Relaxed structures from a DFT study of CHCHCHC adsorbed on W(110)

They can include metastable forms and reference structures, such as a clean host or a free molecule. Learned potentials proposed many of the starting structures, and made any amorphous part.

A slab (C4H3W64), relaxed in rev-vdW-DF2 with the first 32 atoms held:
71
Lattice="10.9878 0 0 -3.6626 10.3594 0 0 0 22.5" pbc="T T F"
W 0 0 6
W 2.747 0 6
W 5.494 0 6
W 8.241 0 6
W -0.916 2.59 6
W 1.831 2.59 6
W 4.578 2.59 6
W 7.325 2.59 6
W -1.831 5.18 6
W 0.916 5.18 6
W 3.663 5.18 6
W 6.41 5.18 6
W -2.747 7.769 6
W 0 7.769 6
W 2.747 7.769 6
W 5.494 7.769 6
W 0.916 1.295 8.243
W 3.663 1.295 8.243
W 6.41 1.295 8.243
W 9.156 1.295 8.243
W 0 3.885 8.243
W 2.747 3.885 8.243
W 5.494 3.885 8.243
W 8.241 3.885 8.243
W -0.916 6.475 8.243
W 1.831 6.475 8.243
W 4.578 6.475 8.243
W 7.325 6.475 8.243
W -1.831 9.064 8.243
W 0.916 9.064 8.243
W 3.663 9.064 8.243
W 6.41 9.064 8.243
W 2.735 0.009 10.495
W 10.973 0.012 10.503
W -0.919 2.602 10.496
W 1.823 2.601 10.506
W 4.589 2.581 10.501
W 7.338 2.577 10.507
W -1.797 5.196 10.463
W 0.94 5.199 10.458
W 3.677 5.172 10.491
W 6.426 5.17 10.498
W -2.748 7.774 10.486
W 0 7.781 10.495
W 2.752 7.762 10.493
W 5.497 7.761 10.483
W 1.818 10.344 10.472
W 4.558 10.334 10.464
W -0.918 6.468 12.633
W 1.827 6.454 12.643
W 3.672 9.029 12.634
W 0.928 9.077 12.643
W 9.136 1.19 12.746
W 0.939 1.281 12.691
W 3.649 1.299 12.658
W 6.42 1.295 12.698
W 0 3.878 12.736
W 2.761 3.878 12.661
W 5.496 3.883 12.704
W 8.271 3.945 12.698
W 4.591 6.455 12.662
W 7.323 6.489 12.65
W 6.406 9.049 12.665
W -1.835 9.079 12.658
C 9.825 2.858 14.043
C 6.93 2.984 14.148
C 7.686 1.836 14.718
C 9.134 1.932 14.876
H 6.2 3.451 14.866
H 7.189 1.157 15.428
H 9.624 1.33 15.648

A slab (C4H3W64), relaxed in rev-vdW-DF2 with the first 32 atoms held:
71
Lattice="10.9878 0 0 -3.6626 10.3594 0 0 0 22.5" pbc="T T F"
W 0 0 6
W 2.747 0 6
W 5.494 0 6
W 8.241 0 6
W -0.916 2.59 6
W 1.831 2.59 6
W 4.578 2.59 6
W 7.325 2.59 6
W -1.831 5.18 6
W 0.916 5.18 6
W 3.663 5.18 6
W 6.41 5.18 6
W -2.747 7.769 6
W 0 7.769 6
W 2.747 7.769 6
W 5.494 7.769 6
W 0.916 1.295 8.243
W 3.663 1.295 8.243
W 6.41 1.295 8.243
W 9.156 1.295 8.243
W 0 3.885 8.243
W 2.747 3.885 8.243
W 5.494 3.885 8.243
W 8.241 3.885 8.243
W -0.916 6.475 8.243
W 1.831 6.475 8.243
W 4.578 6.475 8.243
W 7.325 6.475 8.243
W -1.831 9.064 8.243
W 0.916 9.064 8.243
W 3.663 9.064 8.243
W 6.41 9.064 8.243
W 5.512 0.017 10.466
W -0.911 2.575 10.479
W 1.824 2.59 10.49
W 4.575 2.592 10.487
W 7.324 2.588 10.496
W 0.902 5.186 10.511
W 3.65 5.192 10.497
W 6.404 5.179 10.484
W 9.153 5.155 10.467
W 0.01 7.768 10.507
W 2.757 7.781 10.479
W 5.494 7.769 10.483
W 8.24 7.765 10.493
W -3.651 10.351 10.493
W -0.908 10.354 10.494
W 4.587 10.358 10.492
W 3.668 1.295 12.642
W 6.417 1.278 12.64
W 2.798 3.854 12.646
W 8.234 3.873 12.63
W 7.297 6.467 12.643
W 3.688 9.055 12.648
W 0.932 1.3 12.659
W 9.168 1.295 12.656
W 0.029 3.89 12.703
W 5.502 3.88 12.659
W -0.989 6.431 12.698
W 4.567 6.476 12.666
W 0.923 9.061 12.664
W 6.41 9.057 12.66
W 1.906 6.455 12.801
W -1.849 9.073 12.76
C -0.523 8.135 14.011
C 0.316 5.514 14.202
H 0.344 4.481 14.695
C 0.63 7.865 14.811
C 1.058 6.487 14.954
H 1.057 8.6 15.507
H 1.747 6.213 15.76
